Relaxed point defects in BaV8O21 (P-1)

Each is one defect in a periodic cell, named by the atoms that it adds and removes. Nearby atoms may have rearranged, and its site needn't be the most stable one. Unless it was free, the lattice is the bulk crystal's, which may come from another functional.

Si in place of one V atom (Ba4O84SiV31, charge -1), relaxed in r2SCAN:
120
Lattice="5.3389 -7.5495 -0.0424 8.8772 7.5301 0.0561 0.0222 0.1546 14.8624" pbc="T T T"
O 3.565 0.112 0.116
O 3.561 -2.867 0.505
O 7.117 -2.941 0.452
O 10.673 -2.92 0.486
O 8.873 4.603 0.529
O 7.147 -5.788 0.727
O 5.323 1.765 0.731
O 8.887 1.776 0.74
O 12.439 1.779 0.747
V 5.341 -2.844 1.04
V 8.891 -2.768 1.049
V 5.391 -6.16 1.091
V 7.073 1.387 1.129
V 10.673 1.378 1.129
Si 3.565 1.583 1.125
V 7.101 4.697 1.101
V 10.649 4.734 1.131
O 8.9 -4.317 1.934
O 5.324 -4.301 2.071
O 5.387 -1.664 2.129
O 8.875 -1.62 2.146
O 7.117 3.237 2.129
O 10.656 3.238 2.124
O 1.741 -1.639 2.164
O 7.114 5.881 2.193
O 5.329 -6.856 2.555
O 7.071 0.664 2.575
O 10.705 0.67 2.588
O 3.641 0.973 2.645
O 12.456 2.365 3.846
O 7.088 -5.081 3.862
O 5.47 2.374 3.893
O 8.938 2.496 3.896
V 3.725 2.666 3.898
V 5.462 -4.665 3.995
V 10.804 2.893 4.036
V 7.269 2.896 4.067
O 9.01 -3.35 4.366
Ba 5.212 -0.393 4.495
O 5.399 -3.171 4.632
Ba 12.444 -0.377 4.62
O 10.864 4.347 4.704
O 7.212 4.391 4.694
O 5.25 -5.78 5.573
O 3.604 1.704 5.578
O 7.121 1.77 5.634
O 10.702 1.762 5.623
O 3.686 -1.36 6.636
O 10.809 -1.364 6.61
O 6.989 -1.311 6.592
O 8.796 6.223 6.671
O 7.107 -4.292 6.885
O 8.885 3.26 7.002
V 5.352 -4.946 7.095
O 3.569 -4.346 7.09
V 3.54 2.62 7.054
V 10.651 2.618 7.131
O 5.343 3.196 7.069
V 7.125 2.595 7.158
O 8.891 -3.051 7.712
V 7.106 -2.462 7.714
V 3.587 -2.476 7.797
V 10.689 -2.493 7.76
V 8.881 5.081 7.81
O 5.36 -3.12 7.914
O 10.661 4.49 7.85
O 7.118 4.425 7.965
O 5.459 -6.085 8.236
O 3.432 1.534 8.245
O 7.196 1.458 8.304
O 10.542 1.488 8.283
O 7.181 -1.65 9.263
O 3.543 -1.614 9.303
O 10.626 -1.647 9.278
O 8.931 5.913 9.344
O 3.362 -4.213 10.198
O 7.045 -4.247 10.199
O 5.122 3.309 10.218
Ba 1.82 0.509 10.266
Ba 8.895 0.499 10.265
O 8.847 3.307 10.251
V 6.972 -2.755 10.831
V 3.411 -2.768 10.884
V 10.511 -2.79 10.851
V 8.745 4.79 10.9
O 5.313 -2.385 10.99
O 8.855 -2.28 11.027
O 1.754 -2.243 11.037
O 7.069 5.121 11.032
O 7.141 -0.598 12.239
O 10.652 -0.589 12.248
O 8.917 6.965 12.307
O 3.516 -0.456 12.372
O 7.051 -5.762 12.667
O 5.449 1.763 12.711
O 8.906 1.788 12.726
O 3.587 -3.105 12.751
O 7.166 -3.141 12.751
O 12.479 1.768 12.753
O 5.314 4.404 12.799
O 8.914 4.432 12.804
V 3.589 -4.569 13.749
V 7.121 -1.217 13.747
V 10.694 -1.232 13.743
V 7.125 -4.591 13.769
V 5.385 2.923 13.795
V 8.924 2.968 13.823
V 8.908 6.322 13.802
V 3.576 -1.051 13.887
O 8.916 -1.657 14.127
O 5.36 -1.618 14.137
O 1.793 -1.598 14.171
O 7.125 5.883 14.165
O 5.372 -4.462 14.36
O 3.577 2.868 14.419
O 7.14 3.082 14.393
O 10.683 3.067 14.382
O 7.165 0.17 14.814
O 10.688 0.154 14.832
O 14.205 0.157 14.854

Si in place of one V atom (Ba4O84SiV31, charge +1), loosely relaxed in r2SCAN:
120
Lattice="5.3389 -7.5495 -0.0424 8.8772 7.5301 0.0561 0.0222 0.1546 14.8624" pbc="T T T"
O 7.168 -0.006 0.069
O 3.573 0.135 0.101
O 7.128 -2.934 0.478
O 10.678 -2.904 0.517
O 3.585 -2.829 0.542
O 8.881 4.63 0.588
O 7.185 -5.79 0.744
O 5.338 1.792 0.691
O 8.906 1.833 0.773
O 12.464 1.796 0.777
Si 3.609 1.664 0.965
V 5.413 -6.151 1.108
V 5.362 -2.807 1.084
V 8.9 -2.771 1.076
V 7.113 1.392 1.125
V 10.692 1.39 1.139
V 7.101 4.752 1.101
V 10.674 4.789 1.148
O 8.871 -4.348 1.94
O 5.345 -4.282 2.102
O 5.431 -1.652 2.2
O 8.861 -1.663 2.212
O 1.781 -1.576 2.173
O 7.029 3.263 2.151
O 10.71 3.286 2.154
O 7.109 5.921 2.202
O 5.369 -6.857 2.566
O 10.698 0.707 2.611
O 3.792 0.861 2.56
O 7.173 0.824 2.662
O 4.834 1.652 3.298
O 7.077 -4.985 3.842
O 12.514 2.31 3.804
O 9.033 2.564 3.91
V 7.396 2.842 3.936
V 5.36 -4.663 4.023
V 3.486 2.701 3.978
V 10.883 2.933 4.016
O 9.302 -3.422 4.49
Ba 12.421 -0.432 4.631
O 7.172 4.308 4.607
O 5.251 -3.208 4.712
Ba 5.344 -0.515 4.714
O 10.991 4.368 4.704
O 6.863 1.8 5.38
O 5.286 -5.791 5.551
O 3.611 1.709 5.579
O 10.757 1.767 5.563
O 7.083 -1.365 6.613
O 10.777 -1.402 6.617
O 3.659 -1.41 6.672
O 8.805 6.189 6.651
O 7.124 -4.321 6.902
O 8.864 3.22 6.863
V 7.109 2.598 6.989
V 5.359 -4.966 7.105
O 3.574 -4.404 7.115
V 3.546 2.598 7.102
V 10.643 2.586 7.096
O 5.333 3.178 7.055
O 8.899 -3.109 7.808
V 3.579 -2.53 7.831
V 7.127 -2.496 7.765
V 10.697 -2.518 7.781
V 8.876 5.045 7.785
O 5.37 -3.152 7.923
O 7.124 4.365 7.922
O 10.643 4.419 7.853
O 7.203 1.411 8.067
O 5.473 -6.121 8.221
O 10.479 1.439 8.218
O 3.464 1.482 8.259
O 10.658 -1.653 9.282
O 3.537 -1.649 9.32
O 7.172 -1.643 9.281
O 8.923 5.872 9.317
O 3.365 -4.221 10.23
O 7.05 -4.241 10.19
O 5.13 3.317 10.235
Ba 1.814 0.505 10.279
Ba 8.877 0.516 10.264
O 8.82 3.289 10.252
V 6.976 -2.759 10.841
V 3.408 -2.775 10.913
V 10.517 -2.78 10.859
V 8.743 4.777 10.893
O 5.321 -2.385 11.009
O 8.859 -2.262 11.032
O 7.078 5.134 11.048
O 1.748 -2.253 11.052
O 10.647 -0.554 12.27
O 7.161 -0.541 12.3
O 8.925 6.998 12.318
O 3.531 -0.45 12.369
O 7.034 -5.725 12.675
O 5.511 1.792 12.69
O 3.603 -3.065 12.793
O 7.171 -3.101 12.768
O 8.935 1.807 12.754
O 12.494 1.803 12.781
O 5.331 4.438 12.816
O 8.916 4.457 12.824
V 7.109 -4.558 13.775
V 3.6 -4.542 13.782
V 7.135 -1.224 13.768
V 10.7 -1.213 13.75
V 5.434 2.941 13.783
V 8.954 2.995 13.837
V 8.921 6.348 13.803
V 3.587 -1.049 13.877
O 1.803 -1.579 14.185
O 5.383 -1.579 14.174
O 8.924 -1.634 14.168
O 7.132 5.911 14.186
O 5.387 -4.433 14.394
O 3.593 2.9 14.389
O 7.166 3.093 14.426
O 10.703 3.098 14.418
O 5.345 -7.35 14.808
O 10.693 0.171 14.863

Si in place of one V atom (Ba4O84SiV31, charge +3), loosely relaxed in r2SCAN:
120
Lattice="5.3389 -7.5495 -0.0424 8.8772 7.5301 0.0561 0.0222 0.1546 14.8624" pbc="T T T"
O 10.681 -0.012 0.01
O 7.149 -0.01 0.063
O 8.871 7.471 0.11
O 3.588 -2.985 0.484
O 7.097 -2.881 0.501
O 10.661 -2.864 0.533
O 8.919 4.607 0.509
O 5.396 1.759 0.646
O 7.044 -5.794 0.653
O 8.918 1.804 0.722
O 12.449 1.731 0.755
V 8.881 -2.628 1.04
V 5.329 -2.854 1.112
O 2.775 0.841 1.051
V 7.188 1.378 1.126
V 7.121 4.728 1.073
V 10.685 4.71 1.136
V 5.278 -6.256 1.153
V 10.651 1.336 1.161
Si 3.934 2.025 1.309
O 7.094 3.233 2.046
O 5.349 -4.349 2.074
O 8.86 -4.153 2.097
O 8.846 -1.465 2.114
O 10.688 3.194 2.112
O 1.827 -1.686 2.186
O 5.284 -1.692 2.221
O 7.162 5.88 2.186
O 5.303 -6.938 2.614
O 10.662 0.65 2.624
O 7.146 0.806 2.659
O 4.368 1.287 2.889
O 5.162 2.303 3.639
O 7.095 -5.147 3.77
O 12.497 2.336 3.804
O 8.941 2.622 3.877
V 7.269 2.769 3.941
V 5.364 -4.735 4.031
V 10.821 2.89 4.025
V 3.415 2.84 4.181
O 6.953 4.233 4.57
O 5.348 -3.262 4.683
Ba 5.413 -0.486 4.709
Ba 12.387 -0.48 4.656
O 10.914 4.325 4.709
O 8.823 -3.244 4.771
O 5.309 -5.835 5.543
O 6.996 1.722 5.479
O 10.699 1.73 5.522
O 3.602 1.72 5.627
O 3.646 -1.409 6.54
O 7.116 -1.39 6.613
O 10.731 -1.423 6.615
O 8.794 6.184 6.624
O 8.864 3.226 6.877
O 3.569 -4.388 6.99
O 7.124 -4.361 6.969
V 7.115 2.578 7.036
V 5.348 -4.976 7.091
V 10.636 2.59 7.052
O 5.337 3.174 7.055
V 3.562 2.598 7.17
V 3.574 -2.528 7.697
V 7.126 -2.517 7.761
V 10.696 -2.526 7.788
O 10.651 4.433 7.789
V 8.877 5.043 7.758
O 5.349 -3.144 7.861
O 8.899 -3.129 7.872
O 7.123 4.385 7.916
O 5.401 -6.108 8.23
O 7.199 1.426 8.153
O 10.523 1.457 8.188
O 3.522 1.46 8.305
O 3.539 -1.634 9.202
O 7.146 -1.645 9.277
O 10.664 -1.625 9.284
O 8.942 5.881 9.299
O 3.386 -4.244 10
O 7.089 -4.238 10.174
Ba 1.81 0.508 10.234
Ba 8.877 0.513 10.19
O 8.812 3.294 10.185
O 5.143 3.36 10.2
V 3.438 -2.797 10.676
V 6.992 -2.754 10.809
V 10.526 -2.74 10.825
V 8.756 4.777 10.829
O 5.305 -2.427 10.969
O 1.795 -2.308 10.984
O 8.85 -2.248 11.036
O 7.095 5.128 11.061
O 10.664 -0.53 12.25
O 3.549 -0.551 12.323
O 7.098 -0.501 12.288
O 8.99 7.016 12.339
O 7.244 -5.688 12.671
O 3.614 -3.178 12.676
O 5.337 1.815 12.675
O 8.929 1.816 12.686
O 7.143 -3.048 12.782
O 12.52 1.667 12.783
O 5.296 4.472 12.817
O 8.985 4.473 12.785
V 3.595 -1.607 13.538
V 7.103 -1.201 13.739
V 10.711 -1.225 13.705
V 3.62 -4.7 13.799
V 7.176 -4.527 13.771
V 5.401 2.966 13.761
V 8.952 2.997 13.772
V 8.935 6.302 13.787
O 8.898 -1.578 14.131
O 7.144 5.903 14.136
O 1.905 -1.533 14.205
O 5.287 -1.491 14.219
O 5.409 -4.481 14.33
O 10.736 3.048 14.335
O 7.164 3.089 14.323
O 3.606 3.017 14.573

Si in place of one V atom (Ba4O84SiV31, atomic moments summing to 0.8 μB), loosely relaxed in r2SCAN:
120
Lattice="5.3389 -7.5495 -0.0424 8.8772 7.5301 0.0561 0.0222 0.1546 14.8624" pbc="T T T"
O 3.573 0.124 0.109
O 3.569 -2.857 0.525
O 7.124 -2.931 0.472
O 10.672 -2.915 0.495
O 8.881 4.619 0.541
O 5.33 1.784 0.728
O 8.893 1.791 0.743
O 7.168 -5.796 0.758
O 12.446 1.791 0.764
Si 3.588 1.641 1.015
V 5.392 -6.164 1.102
V 5.347 -2.825 1.066
V 8.898 -2.764 1.061
V 7.094 1.391 1.126
V 10.681 1.391 1.139
V 7.103 4.714 1.102
V 10.657 4.754 1.138
O 8.891 -4.328 1.956
O 5.339 -4.292 2.083
O 7.102 3.242 2.111
O 10.657 3.257 2.136
O 5.393 -1.655 2.168
O 1.766 -1.61 2.164
O 8.879 -1.628 2.169
O 7.111 5.887 2.203
O 5.318 -6.848 2.571
O 7.108 0.719 2.605
O 10.705 0.704 2.609
O 3.734 0.922 2.58
O 5.332 2.279 3.748
O 7.125 -5.082 3.815
O 12.484 2.404 3.847
O 8.916 2.544 3.903
V 5.458 -4.67 3.998
V 3.644 2.776 3.964
V 7.238 2.833 4.015
V 10.814 2.905 4.03
O 9.075 -3.295 4.527
O 5.416 -3.188 4.647
Ba 5.312 -0.405 4.62
Ba 12.42 -0.406 4.63
O 7.086 4.313 4.659
O 10.86 4.351 4.712
O 5.276 -5.786 5.55
O 3.586 1.717 5.578
O 7.03 1.736 5.571
O 10.702 1.751 5.582
O 3.679 -1.384 6.634
O 10.788 -1.388 6.615
O 7.015 -1.339 6.606
O 8.784 6.196 6.653
O 7.105 -4.308 6.906
O 8.867 3.235 6.946
V 5.347 -4.96 7.091
O 3.564 -4.371 7.071
V 3.535 2.604 7.08
V 7.111 2.579 7.106
V 10.639 2.599 7.103
O 5.332 3.179 7.074
V 7.107 -2.481 7.739
O 8.887 -3.08 7.762
V 3.58 -2.502 7.794
V 10.686 -2.509 7.772
O 10.649 4.455 7.839
V 8.871 5.056 7.792
O 5.353 -3.143 7.917
O 7.115 4.395 7.952
O 5.445 -6.107 8.221
O 7.198 1.439 8.243
O 3.438 1.497 8.249
O 10.519 1.468 8.248
O 7.167 -1.65 9.274
O 3.536 -1.639 9.298
O 10.638 -1.648 9.282
O 8.927 5.89 9.326
O 3.35 -4.227 10.208
O 7.049 -4.249 10.196
O 5.122 3.313 10.216
O 8.837 3.297 10.246
Ba 1.81 0.502 10.257
Ba 8.889 0.502 10.256
V 6.97 -2.761 10.834
V 10.51 -2.787 10.849
V 3.405 -2.778 10.884
V 8.744 4.783 10.888
O 5.309 -2.398 10.998
O 8.854 -2.276 11.029
O 1.751 -2.245 11.04
O 7.073 5.121 11.041
O 7.14 -0.59 12.259
O 10.647 -0.574 12.263
O 8.92 6.981 12.318
O 3.525 -0.449 12.374
O 7.043 -5.753 12.674
O 5.469 1.774 12.701
O 8.921 1.797 12.73
O 3.59 -3.094 12.763
O 7.168 -3.133 12.76
O 12.483 1.779 12.769
O 5.314 4.418 12.803
O 8.922 4.445 12.808
V 3.592 -4.556 13.761
V 7.112 -4.58 13.77
V 7.123 -1.219 13.758
V 10.696 -1.219 13.753
V 5.406 2.935 13.783
V 8.937 2.98 13.82
V 8.912 6.325 13.803
V 3.582 -1.052 13.88
O 8.916 -1.643 14.149
O 1.801 -1.585 14.179
O 5.366 -1.611 14.156
O 7.129 5.894 14.174
O 5.381 -4.458 14.38
O 3.581 2.885 14.406
O 7.149 3.089 14.391
O 10.69 3.08 14.399
O 7.163 0.17 14.847
O 10.695 0.16 14.854
O 14.214 0.163 14.872

Si in place of one V atom (Ba4O84SiV31, charge +2, atomic moments summing to 0.8 μB), loosely relaxed in r2SCAN:
120
Lattice="5.3389 -7.5495 -0.0424 8.8772 7.5301 0.0561 0.0222 0.1546 14.8624" pbc="T T T"
O 14.18 -0.03 0.041
O 10.652 -0.003 0.053
O 7.158 -0.069 0.181
O 7.122 -3.003 0.491
O 10.654 -2.955 0.539
O 7.154 -5.806 0.618
O 3.579 -2.819 0.583
O 8.855 4.589 0.601
O 5.278 1.718 0.655
Si 3.543 1.631 0.774
O 8.867 1.791 0.848
O 12.458 1.777 0.807
V 5.379 -6.178 1.091
V 8.884 -2.879 1.055
V 5.345 -2.794 1.095
V 7.088 4.754 1.125
V 7.039 1.366 1.151
V 10.657 1.371 1.191
V 10.653 4.756 1.155
O 3.562 2.97 1.978
O 5.397 -4.277 2.12
O 8.819 -1.816 2.229
O 1.703 -1.621 2.189
O 5.456 -1.641 2.211
O 3.558 0.44 2.165
O 6.977 3.289 2.199
O 10.705 3.256 2.164
O 7.104 5.953 2.191
O 5.466 -6.812 2.582
O 10.72 0.694 2.667
O 6.899 0.888 2.73
O 3.728 0.899 3.391
O 12.549 2.364 3.813
O 9.035 2.447 3.871
V 3.453 2.859 3.912
V 5.315 -4.472 4.033
O 7.191 -4.144 4.034
V 7.435 2.931 3.967
V 10.855 2.896 4.029
O 9.869 -3.549 4.207
Ba 12.541 -0.383 4.642
O 7.437 4.413 4.623
O 4.925 -3.081 4.733
O 10.88 4.325 4.73
Ba 5.57 -0.484 4.796
O 6.863 1.903 5.39
O 5.466 -5.647 5.456
O 3.658 1.876 5.504
O 10.787 1.745 5.572
O 10.815 -1.37 6.615
O 3.702 -1.352 6.693
O 7.208 -1.354 6.653
O 8.855 6.232 6.684
O 8.894 3.231 6.884
O 7.177 -4.272 6.952
V 7.134 2.647 7.022
V 5.406 -4.902 7.08
O 3.621 -4.381 7.073
V 3.595 2.644 7.096
V 10.674 2.607 7.09
O 5.366 3.235 7.077
V 3.614 -2.5 7.821
V 7.192 -2.475 7.817
V 10.747 -2.465 7.798
O 10.682 4.439 7.843
V 8.92 5.07 7.799
O 5.409 -3.11 7.913
O 8.951 -3.088 7.863
O 7.162 4.407 7.942
O 5.507 -6.103 8.142
O 7.213 1.433 8.071
O 3.53 1.455 8.178
O 10.535 1.487 8.237
O 3.549 -1.648 9.325
O 7.196 -1.596 9.316
O 10.687 -1.585 9.293
O 8.958 5.886 9.334
O 7.112 -4.209 10.141
O 3.395 -4.224 10.231
Ba 1.832 0.512 10.222
O 8.793 3.293 10.25
O 5.167 3.379 10.202
Ba 8.901 0.543 10.271
V 7.008 -2.749 10.839
V 3.421 -2.775 10.91
V 10.549 -2.729 10.85
V 8.756 4.777 10.902
O 5.345 -2.412 11.009
O 1.745 -2.292 11.058
O 8.884 -2.233 11.052
O 7.099 5.182 11.063
O 3.534 -0.579 12.231
O 10.639 -0.539 12.311
O 8.939 6.985 12.337
O 7.177 -0.494 12.357
O 6.996 -5.706 12.612
O 5.5 1.807 12.647
O 3.59 -3.096 12.808
O 7.164 -3.073 12.771
O 8.925 1.789 12.797
O 12.444 1.767 12.806
O 5.351 4.449 12.817
O 8.891 4.427 12.849
V 7.05 -4.562 13.737
V 3.564 -4.572 13.798
V 7.135 -1.242 13.785
V 10.691 -1.215 13.78
V 3.577 -1.113 13.767
V 5.431 2.945 13.75
V 8.911 6.306 13.804
V 8.93 2.974 13.88
O 8.914 -1.663 14.211
O 1.796 -1.61 14.179
O 5.38 -1.592 14.177
O 7.111 5.893 14.207
O 3.574 2.942 14.339
O 5.351 -4.439 14.389
O 7.137 3.04 14.471
O 10.679 3.077 14.463
O 3.566 0.328 14.697

Mo in place of one V atom (Ba4MoO84V31, charge +1), loosely relaxed in r2SCAN:
120
Lattice="5.3389 -7.5495 -0.0424 8.8772 7.5301 0.0561 0.0222 0.1546 14.8624" pbc="T T T"
O 0.012 -0.005 0.008
O 7.092 -0.004 0.023
O 10.655 -0.013 0.029
O 3.558 -0.094 0.058
O 3.564 -2.961 0.483
O 7.102 -2.951 0.477
O 10.663 -2.936 0.501
O 8.878 4.6 0.521
O 7.09 -5.764 0.707
O 12.43 1.752 0.744
O 5.346 1.789 0.75
O 8.885 1.77 0.754
V 5.296 -6.192 1.102
V 5.328 -2.857 1.066
V 8.879 -2.818 1.082
Mo 3.547 1.307 1.131
V 7.099 4.696 1.109
V 10.656 4.699 1.114
V 7.147 1.368 1.159
V 10.651 1.356 1.17
O 5.34 -4.32 2.076
O 8.886 -4.298 2.098
O 1.784 -1.646 2.118
O 8.866 -1.635 2.141
O 7.112 3.234 2.123
O 10.659 3.216 2.119
O 5.334 -1.668 2.15
O 7.111 5.878 2.197
O 5.305 -6.873 2.569
O 7.122 0.69 2.629
O 10.692 0.669 2.632
O 3.587 0.649 2.697
O 5.386 2.425 3.837
O 12.5 2.409 3.843
O 7.174 -4.997 3.851
O 8.937 2.553 3.896
V 5.507 -4.644 4.013
V 10.84 2.911 4.043
V 3.731 2.929 4.07
V 7.273 2.904 4.062
O 5.424 -3.16 4.655
O 9.116 -3.172 4.702
Ba 5.378 -0.372 4.671
Ba 12.439 -0.381 4.661
O 7.186 4.388 4.703
O 10.884 4.362 4.711
O 5.306 -5.768 5.545
O 3.609 1.773 5.599
O 7.069 1.781 5.596
O 10.708 1.762 5.585
O 10.783 -1.366 6.628
O 3.684 -1.35 6.592
O 7.067 -1.32 6.604
O 8.808 6.231 6.656
O 7.117 -4.292 6.928
O 3.577 -4.336 7.026
O 8.881 3.257 6.966
V 5.354 -4.937 7.084
V 3.548 2.627 7.118
V 7.124 2.606 7.14
V 10.652 2.622 7.098
O 5.346 3.201 7.105
V 3.586 -2.479 7.739
V 7.121 -2.466 7.736
O 8.894 -3.065 7.802
V 10.694 -2.488 7.782
O 10.664 4.486 7.815
V 8.886 5.08 7.782
O 5.356 -3.107 7.888
O 7.127 4.433 7.957
O 5.42 -6.082 8.217
O 3.451 1.497 8.265
O 7.202 1.455 8.266
O 10.555 1.499 8.251
O 3.53 -1.62 9.259
O 7.16 -1.626 9.275
O 10.637 -1.62 9.295
O 8.942 5.91 9.326
O 3.358 -4.228 10.111
O 7.057 -4.231 10.161
Ba 1.78 0.522 10.215
Ba 8.899 0.517 10.23
O 5.122 3.336 10.206
O 8.813 3.307 10.218
V 3.405 -2.776 10.775
V 10.505 -2.764 10.834
V 6.967 -2.747 10.801
V 8.732 4.793 10.857
O 5.296 -2.409 10.973
O 1.754 -2.276 11.018
O 8.844 -2.266 11.037
O 7.068 5.142 11.034
O 3.543 -0.55 12.26
O 7.145 -0.539 12.278
O 10.632 -0.537 12.283
O 8.909 6.991 12.313
O 7.116 -5.732 12.666
O 3.576 -3.109 12.727
O 7.13 -3.093 12.741
O 5.376 1.802 12.736
O 8.887 1.809 12.718
O 12.461 1.755 12.742
O 5.333 4.459 12.8
O 8.909 4.453 12.792
V 3.577 -1.384 13.639
V 7.119 -4.541 13.746
V 7.132 -1.216 13.748
V 10.678 -1.224 13.747
V 3.576 -4.607 13.761
V 5.37 2.989 13.793
V 8.907 2.994 13.803
V 8.888 6.309 13.781
O 1.815 -1.622 14.126
O 5.344 -1.632 14.125
O 8.9 -1.636 14.146
O 7.123 5.915 14.171
O 5.353 -4.467 14.329
O 3.564 3.023 14.395
O 7.137 3.087 14.391
O 10.679 3.06 14.37

Mo in place of one V atom (Ba4MoO84V31, charge -1), loosely relaxed in r2SCAN:
120
Lattice="5.3389 -7.5495 -0.0424 8.8772 7.5301 0.0561 0.0222 0.1546 14.8624" pbc="T T T"
O 3.554 -0.071 0.033
O 7.112 -0.004 0.019
O 10.658 -0.013 0.021
O 14.204 -0.02 0.018
O 7.102 -2.96 0.489
O 10.657 -2.954 0.515
O 3.558 -2.937 0.489
O 8.871 4.593 0.531
O 7.088 -5.786 0.685
O 5.346 1.762 0.73
O 8.891 1.767 0.737
O 12.425 1.76 0.725
V 5.323 -2.823 1.048
V 5.293 -6.184 1.093
V 8.878 -2.79 1.063
V 7.094 4.721 1.095
V 10.647 4.735 1.102
Mo 3.545 1.338 1.151
V 7.144 1.364 1.153
V 10.655 1.361 1.156
O 5.333 -4.291 2.073
O 8.883 -4.296 2.096
O 1.77 -1.617 2.116
O 5.336 -1.644 2.147
O 8.867 -1.631 2.149
O 7.109 3.25 2.123
O 10.659 3.252 2.125
O 7.106 5.892 2.2
O 5.3 -6.851 2.581
O 7.111 0.697 2.642
O 10.701 0.685 2.638
O 3.586 0.645 2.708
O 7.171 -4.998 3.857
O 5.377 2.424 3.851
O 12.498 2.413 3.859
O 8.936 2.548 3.907
V 5.499 -4.638 3.975
V 3.723 2.934 4.047
V 7.27 2.905 4.023
V 10.833 2.915 4.012
O 5.418 -3.156 4.629
Ba 5.388 -0.365 4.629
Ba 12.439 -0.368 4.605
O 9.105 -3.166 4.684
O 7.18 4.387 4.677
O 10.872 4.363 4.693
O 5.308 -5.763 5.543
O 3.606 1.775 5.601
O 7.069 1.78 5.593
O 10.709 1.761 5.589
O 3.704 -1.353 6.61
O 10.802 -1.367 6.625
O 7.046 -1.317 6.608
O 8.794 6.231 6.659
O 7.117 -4.286 6.923
O 3.577 -4.344 7.044
O 8.882 3.259 6.962
V 5.356 -4.942 7.078
V 3.546 2.627 7.113
V 7.128 2.601 7.13
V 10.651 2.619 7.095
O 5.346 3.194 7.111
V 7.117 -2.462 7.745
O 8.895 -3.059 7.789
V 3.589 -2.479 7.763
V 10.698 -2.487 7.784
O 10.665 4.487 7.813
V 8.884 5.082 7.791
O 5.359 -3.116 7.902
O 7.128 4.425 7.959
O 5.438 -6.09 8.212
O 10.539 1.495 8.25
O 3.435 1.5 8.265
O 7.218 1.45 8.26
O 3.532 -1.625 9.273
O 7.165 -1.629 9.274
O 10.64 -1.623 9.288
O 8.938 5.904 9.328
O 3.369 -4.23 10.155
O 7.065 -4.237 10.185
O 5.136 3.329 10.221
O 8.818 3.298 10.242
Ba 1.777 0.503 10.268
Ba 8.903 0.502 10.282
V 3.408 -2.782 10.836
V 6.975 -2.752 10.833
V 10.516 -2.772 10.859
V 8.736 4.781 10.896
O 5.305 -2.407 10.965
O 1.749 -2.28 11.01
O 8.853 -2.269 11.02
O 7.069 5.142 11.021
O 3.537 -0.552 12.237
O 7.149 -0.557 12.255
O 10.635 -0.556 12.267
O 8.915 6.975 12.295
O 7.115 -5.746 12.666
O 3.581 -3.122 12.732
O 7.145 -3.113 12.74
O 12.467 1.749 12.733
O 5.378 1.777 12.728
O 8.894 1.784 12.72
O 5.334 4.428 12.794
O 8.897 4.423 12.793
V 3.579 -1.31 13.672
V 7.13 -1.221 13.745
V 3.577 -4.615 13.757
V 7.118 -4.56 13.754
V 10.683 -1.229 13.75
V 5.376 2.956 13.796
V 8.913 2.961 13.818
V 8.898 6.307 13.784
O 1.799 -1.621 14.129
O 5.358 -1.628 14.131
O 8.906 -1.633 14.169
O 7.115 5.911 14.193
O 5.36 -4.458 14.325
O 3.567 3.026 14.391
O 7.134 3.081 14.386
O 10.678 3.069 14.361
